Relaxed structures from a DFT study of Mo(CH3NCH2)(N(CH3)2)3 adsorbed on Mo(111)

They can include metastable forms and reference structures, such as a clean host or a free molecule. Learned potentials proposed many of the starting structures, and made any amorphous part.

A slab (C8H23Mo109N4), relaxed in rev-vdW-DF2 with the first 54 atoms held:
144
Lattice="13.3588 0 0 -6.6794 11.5691 0 0 0 27.5" pbc="T T F"
Mo 0 2.571 6
Mo 4.453 2.571 6
Mo 8.906 2.571 6
Mo -2.226 6.427 6
Mo 2.227 6.427 6
Mo 6.679 6.427 6
Mo -4.453 10.284 6
Mo 0 10.284 6
Mo 4.453 10.284 6
Mo 2.227 1.286 6.909
Mo 6.679 1.286 6.909
Mo 11.132 1.286 6.909
Mo 0 5.142 6.909
Mo 4.453 5.142 6.909
Mo 8.906 5.142 6.909
Mo -2.226 8.998 6.909
Mo 2.226 8.998 6.909
Mo 6.679 8.998 6.909
Mo 0 0 7.818
Mo 4.453 0 7.818
Mo 8.906 0 7.818
Mo -2.227 3.856 7.818
Mo 2.226 3.856 7.818
Mo 6.679 3.856 7.818
Mo -4.453 7.713 7.818
Mo 0 7.713 7.818
Mo 4.453 7.713 7.818
Mo 0 2.571 8.727
Mo 4.453 2.571 8.727
Mo 8.906 2.571 8.727
Mo -2.226 6.427 8.727
Mo 2.227 6.427 8.727
Mo 6.679 6.427 8.727
Mo -4.453 10.284 8.727
Mo 0 10.284 8.727
Mo 4.453 10.284 8.727
Mo 2.227 1.286 9.636
Mo 6.679 1.286 9.636
Mo 11.132 1.286 9.636
Mo 0 5.142 9.636
Mo 4.453 5.142 9.636
Mo 8.906 5.142 9.636
Mo -2.226 8.998 9.636
Mo 2.226 8.998 9.636
Mo 6.679 8.998 9.636
Mo 0 0 10.545
Mo 4.453 0 10.545
Mo 8.906 0 10.545
Mo -2.227 3.856 10.545
Mo 2.226 3.856 10.545
Mo 6.679 3.856 10.545
Mo -4.453 7.713 10.545
Mo 0 7.713 10.545
Mo 4.453 7.713 10.545
Mo -0.006 2.571 11.473
Mo 4.457 2.568 11.462
Mo 8.906 2.571 11.469
Mo -2.224 6.433 11.466
Mo 2.223 6.433 11.461
Mo 6.683 6.427 11.457
Mo -4.454 10.276 11.463
Mo -0.003 10.279 11.456
Mo 4.453 10.28 11.462
Mo 2.219 1.278 12.399
Mo 6.685 1.282 12.4
Mo 11.13 1.285 12.401
Mo -0.007 5.144 12.399
Mo 4.456 5.144 12.385
Mo 8.909 5.14 12.396
Mo -2.222 8.996 12.402
Mo 2.217 9.015 12.354
Mo 6.674 8.995 12.404
Mo 6.68 3.846 13.284
Mo 2.232 3.856 13.287
Mo 11.126 3.858 13.293
Mo -4.438 7.72 13.299
Mo 0.012 7.744 13.294
Mo 4.436 7.722 13.283
Mo -2.223 11.554 13.255
Mo 2.221 11.557 13.258
Mo 6.675 11.555 13.292
Mo 4.448 2.551 14.237
Mo 2.214 6.43 14.211
Mo 0.015 10.296 14.245
Mo 8.921 2.529 14.268
Mo 0.009 2.568 14.298
Mo -2.216 6.43 14.288
Mo 6.695 6.427 14.256
Mo -4.441 10.29 14.277
Mo 4.414 10.299 14.258
Mo 2.232 1.285 15.013
Mo 6.714 1.252 15.043
Mo 11.112 1.264 15.033
Mo 8.902 5.128 15.02
Mo 0.012 5.157 15.015
Mo 4.454 5.15 15.005
Mo 6.661 8.982 15.021
Mo -2.203 9.013 15.091
Mo 2.274 9.055 15.078
Mo -2.225 3.864 15.729
Mo 2.228 3.857 15.724
Mo 6.676 3.895 15.729
Mo 6.671 11.558 15.727
Mo -0.009 7.738 15.839
Mo 4.433 7.674 15.757
Mo 8.894 7.7 15.75
Mo -2.209 11.551 15.844
Mo 8.868 0.032 16.004
C 2.672 8.368 17.168
Mo -0.028 10.293 17.181
H 8.599 1.736 17.382
H 3.073 7.322 17.373
N 1.232 8.326 17.44
H 6.514 2.178 17.588
N 5.239 0.503 17.7
H -3.264 10.94 17.727
H 3.236 9.048 17.821
H 4.828 2.548 18.066
H -2.036 8.087 18.119
N 1.809 11.271 18.128
C 5.65 1.817 18.181
C 3.968 0.136 18.345
C 8.755 1.137 18.323
H -0.122 6.993 18.423
H 3.314 1.017 18.457
H 1.59 6.527 18.502
C 0.902 7.389 18.536
H 9.8 1.3 18.639
N -0.853 9.639 18.925
H 8.086 1.599 19.071
C -1.867 8.612 19.071
H 5.954 1.792 19.245
H 3.583 10.651 19.156
C 2.481 10.602 19.255
H -2.575 11.218 19.319
H -2.841 9.046 19.386
H 2.168 9.562 19.357
H 0.964 7.864 19.531
H -1.592 7.866 19.847
H -0.012 11.175 20.107
C -0.55 10.225 20.218
H 2.217 11.117 20.196
H 0.072 9.549 20.843
H -1.469 10.419 20.808

A slab (C8H23Mo109N4), relaxed in rev-vdW-DF2 with the first 54 atoms held:
144
Lattice="13.3588 0 0 -6.6794 11.5691 0 0 0 27.5" pbc="T T F"
Mo 0 2.571 6
Mo 4.453 2.571 6
Mo 8.906 2.571 6
Mo -2.226 6.427 6
Mo 2.227 6.427 6
Mo 6.679 6.427 6
Mo -4.453 10.284 6
Mo 0 10.284 6
Mo 4.453 10.284 6
Mo 2.227 1.286 6.909
Mo 6.679 1.286 6.909
Mo 11.132 1.286 6.909
Mo 0 5.142 6.909
Mo 4.453 5.142 6.909
Mo 8.906 5.142 6.909
Mo -2.226 8.998 6.909
Mo 2.226 8.998 6.909
Mo 6.679 8.998 6.909
Mo 0 0 7.818
Mo 4.453 0 7.818
Mo 8.906 0 7.818
Mo -2.227 3.856 7.818
Mo 2.226 3.856 7.818
Mo 6.679 3.856 7.818
Mo -4.453 7.713 7.818
Mo 0 7.713 7.818
Mo 4.453 7.713 7.818
Mo 0 2.571 8.727
Mo 4.453 2.571 8.727
Mo 8.906 2.571 8.727
Mo -2.226 6.427 8.727
Mo 2.227 6.427 8.727
Mo 6.679 6.427 8.727
Mo -4.453 10.284 8.727
Mo 0 10.284 8.727
Mo 4.453 10.284 8.727
Mo 2.227 1.286 9.636
Mo 6.679 1.286 9.636
Mo 11.132 1.286 9.636
Mo 0 5.142 9.636
Mo 4.453 5.142 9.636
Mo 8.906 5.142 9.636
Mo -2.226 8.998 9.636
Mo 2.226 8.998 9.636
Mo 6.679 8.998 9.636
Mo 0 0 10.545
Mo 4.453 0 10.545
Mo 8.906 0 10.545
Mo -2.227 3.856 10.545
Mo 2.226 3.856 10.545
Mo 6.679 3.856 10.545
Mo -4.453 7.713 10.545
Mo 0 7.713 10.545
Mo 4.453 7.713 10.545
Mo 2.221 6.418 11.436
Mo 0.004 2.575 11.468
Mo 4.448 2.565 11.469
Mo 8.907 2.567 11.457
Mo -2.225 6.428 11.465
Mo 6.683 6.426 11.454
Mo -4.447 10.288 11.477
Mo -0.005 10.284 11.474
Mo 4.453 10.289 11.465
Mo 2.227 1.27 12.367
Mo 6.677 1.273 12.39
Mo 11.137 1.281 12.39
Mo 4.448 5.138 12.374
Mo 8.909 5.149 12.386
Mo 0.008 5.151 12.39
Mo -2.221 9.007 12.387
Mo 2.22 9.002 12.391
Mo 6.688 8.996 12.384
Mo 4.454 7.716 13.234
Mo -0.001 0.009 13.309
Mo 6.682 3.849 13.283
Mo -2.22 3.861 13.3
Mo 2.22 3.852 13.316
Mo -4.426 7.717 13.307
Mo -0.014 7.722 13.281
Mo -2.228 11.549 13.337
Mo 2.225 11.558 13.3
Mo 0.017 2.562 14.227
Mo 4.436 2.55 14.208
Mo 8.918 2.564 14.244
Mo -2.22 6.45 14.215
Mo 6.66 6.425 14.216
Mo 2.234 6.465 14.163
Mo -4.456 10.313 14.231
Mo -0.02 10.23 14.275
Mo 4.465 10.24 14.256
Mo 6.685 1.282 15.014
Mo 11.126 1.288 15.017
Mo 4.464 5.115 15.018
Mo 8.896 5.151 15.011
Mo 6.7 8.976 15.01
Mo 2.205 1.283 15.1
Mo -0.007 5.156 15.064
Mo 2.222 8.982 15.064
Mo -2.217 8.972 15.184
Mo 6.699 3.848 15.737
Mo 11.126 3.847 15.745
Mo 2.23 11.561 15.743
Mo 4.551 0.069 15.8
Mo 8.83 7.663 15.797
Mo 6.579 11.537 15.762
Mo 2.244 3.976 15.886
Mo 4.498 7.664 15.877
Mo -0.014 7.629 16
Mo 2.319 6.476 16.727
N 2.255 2.187 17.135
N -3.16 8.707 17.071
H 4.37 2.05 17.328
H 0.153 2.181 17.444
C -1.878 8.092 17.364
H -1.984 7.026 17.633
H -4.456 10.245 17.682
C 3.455 1.945 17.947
N 4.091 7.107 17.912
C 1.082 1.97 17.998
N 0.785 7.162 18.042
H 4.648 5.073 18.08
C -3.616 9.655 18.082
H -0.053 5.225 18.25
H -1.373 8.662 18.158
H 3.823 9.208 18.161
H 1.466 9.152 18.314
H 1.055 0.923 18.376
H 3.424 0.941 18.417
H -2.792 10.341 18.377
C 4.75 6.014 18.641
C 4.27 8.35 18.686
H 3.544 2.681 18.773
H 5.829 6.222 18.778
H 5.347 8.557 18.835
H 1.112 2.631 18.888
C 0.188 6.101 18.87
C 1.032 8.328 18.899
H -3.948 9.126 18.996
H -0.74 6.453 19.361
H 0.096 8.688 19.367
H 4.295 5.886 19.644
H 0.889 5.793 19.671
H 1.72 8.067 19.723
H 3.802 8.27 19.686

A slab (C8H23Mo109N4), relaxed in rev-vdW-DF2 with the first 54 atoms held:
144
Lattice="13.3588 0 0 -6.6794 11.5691 0 0 0 27.5" pbc="T T F"
Mo 0 2.571 6
Mo 4.453 2.571 6
Mo 8.906 2.571 6
Mo -2.226 6.427 6
Mo 2.227 6.427 6
Mo 6.679 6.427 6
Mo -4.453 10.284 6
Mo 0 10.284 6
Mo 4.453 10.284 6
Mo 2.227 1.286 6.909
Mo 6.679 1.286 6.909
Mo 11.132 1.286 6.909
Mo 0 5.142 6.909
Mo 4.453 5.142 6.909
Mo 8.906 5.142 6.909
Mo -2.226 8.998 6.909
Mo 2.226 8.998 6.909
Mo 6.679 8.998 6.909
Mo 0 0 7.818
Mo 4.453 0 7.818
Mo 8.906 0 7.818
Mo -2.227 3.856 7.818
Mo 2.226 3.856 7.818
Mo 6.679 3.856 7.818
Mo -4.453 7.713 7.818
Mo 0 7.713 7.818
Mo 4.453 7.713 7.818
Mo 0 2.571 8.727
Mo 4.453 2.571 8.727
Mo 8.906 2.571 8.727
Mo -2.226 6.427 8.727
Mo 2.227 6.427 8.727
Mo 6.679 6.427 8.727
Mo -4.453 10.284 8.727
Mo 0 10.284 8.727
Mo 4.453 10.284 8.727
Mo 2.227 1.286 9.636
Mo 6.679 1.286 9.636
Mo 11.132 1.286 9.636
Mo 0 5.142 9.636
Mo 4.453 5.142 9.636
Mo 8.906 5.142 9.636
Mo -2.226 8.998 9.636
Mo 2.226 8.998 9.636
Mo 6.679 8.998 9.636
Mo 0 0 10.545
Mo 4.453 0 10.545
Mo 8.906 0 10.545
Mo -2.227 3.856 10.545
Mo 2.226 3.856 10.545
Mo 6.679 3.856 10.545
Mo -4.453 7.713 10.545
Mo 0 7.713 10.545
Mo 4.453 7.713 10.545
Mo -0.006 2.571 11.473
Mo 4.457 2.568 11.462
Mo 8.905 2.571 11.469
Mo -2.224 6.433 11.466
Mo 2.223 6.433 11.461
Mo 6.682 6.428 11.457
Mo -4.454 10.276 11.463
Mo -0.003 10.279 11.455
Mo 4.453 10.28 11.462
Mo 2.218 1.279 12.399
Mo 6.685 1.282 12.4
Mo 11.13 1.285 12.401
Mo -0.007 5.144 12.399
Mo 4.456 5.144 12.385
Mo 8.909 5.14 12.396
Mo -2.223 8.996 12.402
Mo 2.217 9.015 12.353
Mo 6.674 8.995 12.404
Mo 6.68 3.846 13.284
Mo 2.232 3.856 13.287
Mo 11.126 3.859 13.293
Mo -4.438 7.72 13.3
Mo 0.012 7.744 13.294
Mo 4.436 7.722 13.283
Mo -2.223 11.555 13.256
Mo 2.221 11.557 13.257
Mo 6.675 11.556 13.292
Mo 4.448 2.551 14.237
Mo 2.213 6.431 14.211
Mo 0.014 10.296 14.245
Mo 8.92 2.529 14.268
Mo 0.009 2.568 14.298
Mo -2.216 6.431 14.289
Mo 6.694 6.427 14.256
Mo -4.441 10.29 14.277
Mo 4.413 10.299 14.259
Mo 2.232 1.285 15.013
Mo 6.713 1.252 15.042
Mo 11.111 1.264 15.033
Mo 8.902 5.128 15.02
Mo 0.012 5.157 15.015
Mo 4.453 5.15 15.005
Mo 6.661 8.982 15.022
Mo -2.204 9.014 15.091
Mo 2.273 9.055 15.078
Mo -2.226 3.864 15.73
Mo 2.228 3.857 15.724
Mo 6.676 3.895 15.729
Mo 6.67 11.558 15.727
Mo -0.01 7.738 15.839
Mo 4.433 7.673 15.758
Mo 8.894 7.7 15.75
Mo -2.209 11.551 15.844
Mo 8.868 0.033 16.004
C 2.668 8.373 17.168
Mo -0.03 10.292 17.183
H 8.6 1.731 17.38
H 3.076 7.331 17.378
N 1.228 8.326 17.441
H 6.517 2.178 17.587
N 5.24 0.505 17.7
H -3.262 10.941 17.732
H 3.229 9.059 17.816
H 4.831 2.551 18.061
H -2.038 8.091 18.121
N 1.808 11.267 18.13
C 5.652 1.819 18.179
C 3.969 0.14 18.347
C 8.755 1.132 18.323
H -0.122 6.988 18.421
H 3.315 1.021 18.457
H 1.591 6.528 18.502
C 0.9 7.387 18.536
H 9.8 1.295 18.639
N -0.854 9.642 18.929
H 8.086 1.597 19.07
C -1.866 8.613 19.075
H 5.954 1.796 19.244
H 3.58 10.647 19.16
C 2.479 10.599 19.259
H -2.573 11.225 19.323
H -2.84 9.046 19.393
H 2.164 9.559 19.362
H 0.959 7.863 19.531
H -1.589 7.865 19.847
H -0.013 11.177 20.112
C -0.55 10.226 20.223
H 2.216 11.116 20.199
H 0.074 9.549 20.845
H -1.468 10.417 20.814

A slab (C8H23Mo109N4), relaxed in rev-vdW-DF2 with the first 54 atoms held:
144
Lattice="13.3588 0 0 -6.6794 11.5691 0 0 0 27.5" pbc="T T F"
Mo 0 2.571 6
Mo 4.453 2.571 6
Mo 8.906 2.571 6
Mo -2.226 6.427 6
Mo 2.227 6.427 6
Mo 6.679 6.427 6
Mo -4.453 10.284 6
Mo 0 10.284 6
Mo 4.453 10.284 6
Mo 2.227 1.286 6.909
Mo 6.679 1.286 6.909
Mo 11.132 1.286 6.909
Mo 0 5.142 6.909
Mo 4.453 5.142 6.909
Mo 8.906 5.142 6.909
Mo -2.226 8.998 6.909
Mo 2.226 8.998 6.909
Mo 6.679 8.998 6.909
Mo 0 0 7.818
Mo 4.453 0 7.818
Mo 8.906 0 7.818
Mo -2.227 3.856 7.818
Mo 2.226 3.856 7.818
Mo 6.679 3.856 7.818
Mo -4.453 7.713 7.818
Mo 0 7.713 7.818
Mo 4.453 7.713 7.818
Mo 0 2.571 8.727
Mo 4.453 2.571 8.727
Mo 8.906 2.571 8.727
Mo -2.226 6.427 8.727
Mo 2.227 6.427 8.727
Mo 6.679 6.427 8.727
Mo -4.453 10.284 8.727
Mo 0 10.284 8.727
Mo 4.453 10.284 8.727
Mo 2.227 1.286 9.636
Mo 6.679 1.286 9.636
Mo 11.132 1.286 9.636
Mo 0 5.142 9.636
Mo 4.453 5.142 9.636
Mo 8.906 5.142 9.636
Mo -2.226 8.998 9.636
Mo 2.226 8.998 9.636
Mo 6.679 8.998 9.636
Mo 0 0 10.545
Mo 4.453 0 10.545
Mo 8.906 0 10.545
Mo -2.227 3.856 10.545
Mo 2.226 3.856 10.545
Mo 6.679 3.856 10.545
Mo -4.453 7.713 10.545
Mo 0 7.713 10.545
Mo 4.453 7.713 10.545
Mo 0 2.57 11.468
Mo 4.46 2.569 11.466
Mo 8.901 2.569 11.456
Mo -2.229 6.429 11.463
Mo 2.223 6.423 11.472
Mo 6.683 6.419 11.461
Mo -4.449 10.283 11.457
Mo -0.006 10.286 11.464
Mo 4.453 10.287 11.462
Mo 2.228 1.285 12.396
Mo 6.681 1.288 12.402
Mo 11.135 1.291 12.4
Mo -0.001 5.14 12.402
Mo 4.454 5.132 12.399
Mo 8.918 5.121 12.354
Mo -2.231 8.993 12.403
Mo 2.218 8.993 12.4
Mo 6.684 8.997 12.386
Mo 4.469 0.008 13.3
Mo 8.898 0.007 13.257
Mo 13.352 0.003 13.283
Mo 2.226 3.848 13.291
Mo 6.714 3.848 13.295
Mo 11.121 3.857 13.258
Mo -0.011 7.715 13.293
Mo 4.456 7.716 13.287
Mo 8.906 7.692 13.284
Mo 8.928 2.572 14.247
Mo 6.676 6.412 14.214
Mo 4.436 10.287 14.235
Mo -0.025 2.599 14.268
Mo 4.461 2.574 14.289
Mo -2.23 6.381 14.258
Mo 2.233 6.429 14.296
Mo -4.442 10.291 14.257
Mo 0.017 10.288 14.275
Mo 2.214 1.283 15.02
Mo 11.123 1.329 15.043
Mo -0.026 5.132 15.033
Mo 4.475 5.143 15.014
Mo -2.245 8.987 15.02
Mo 2.229 8.999 15.017
Mo 6.689 8.991 15.005
Mo 6.708 1.295 15.091
Mo 8.981 5.15 15.076
Mo 2.241 3.851 15.728
Mo -0.015 7.706 15.729
Mo 4.458 7.709 15.724
Mo -6.644 11.544 15.729
Mo 8.901 0.02 15.847
Mo 6.698 3.83 15.838
Mo 8.864 7.708 15.757
Mo -2.241 11.562 15.751
Mo 11.149 3.804 16.003
Mo 8.902 2.535 17.181
C 8.59 5.835 17.167
H -0.871 2.73 17.371
N 7.834 4.61 17.438
H 7.886 6.706 17.373
H 11.825 0.697 17.587
N 9.739 0.427 17.704
H 1.167 10.982 17.737
H 9.462 5.983 17.819
H 5.986 1.893 18.116
N 10.668 3.639 18.128
H 4.629 10.62 18.064
C 11.083 0.128 18.182
C -1.313 3.158 18.316
H 6 4.104 18.416
C 2.109 11.076 18.351
C 6.854 4.793 18.53
H 6.45 5.819 18.493
H 2.547 10.07 18.459
H -0.651 3.982 18.636
N 7.92 2.148 18.923
C 6.523 1.781 19.069
H -1.24 2.342 19.057
H 11.215 0.403 19.246
H -2.342 5.484 19.157
C 10.425 4.554 19.256
H 1.761 11.435 19.328
H 6.415 0.721 19.387
H 9.367 4.8 19.359
H 7.294 4.613 19.527
H 6.013 2.394 19.842
H 9.67 2.107 20.107
C 8.578 2.121 20.217
H 10.742 4.067 20.196
H 8.282 1.233 20.812
H 8.307 3.003 20.836
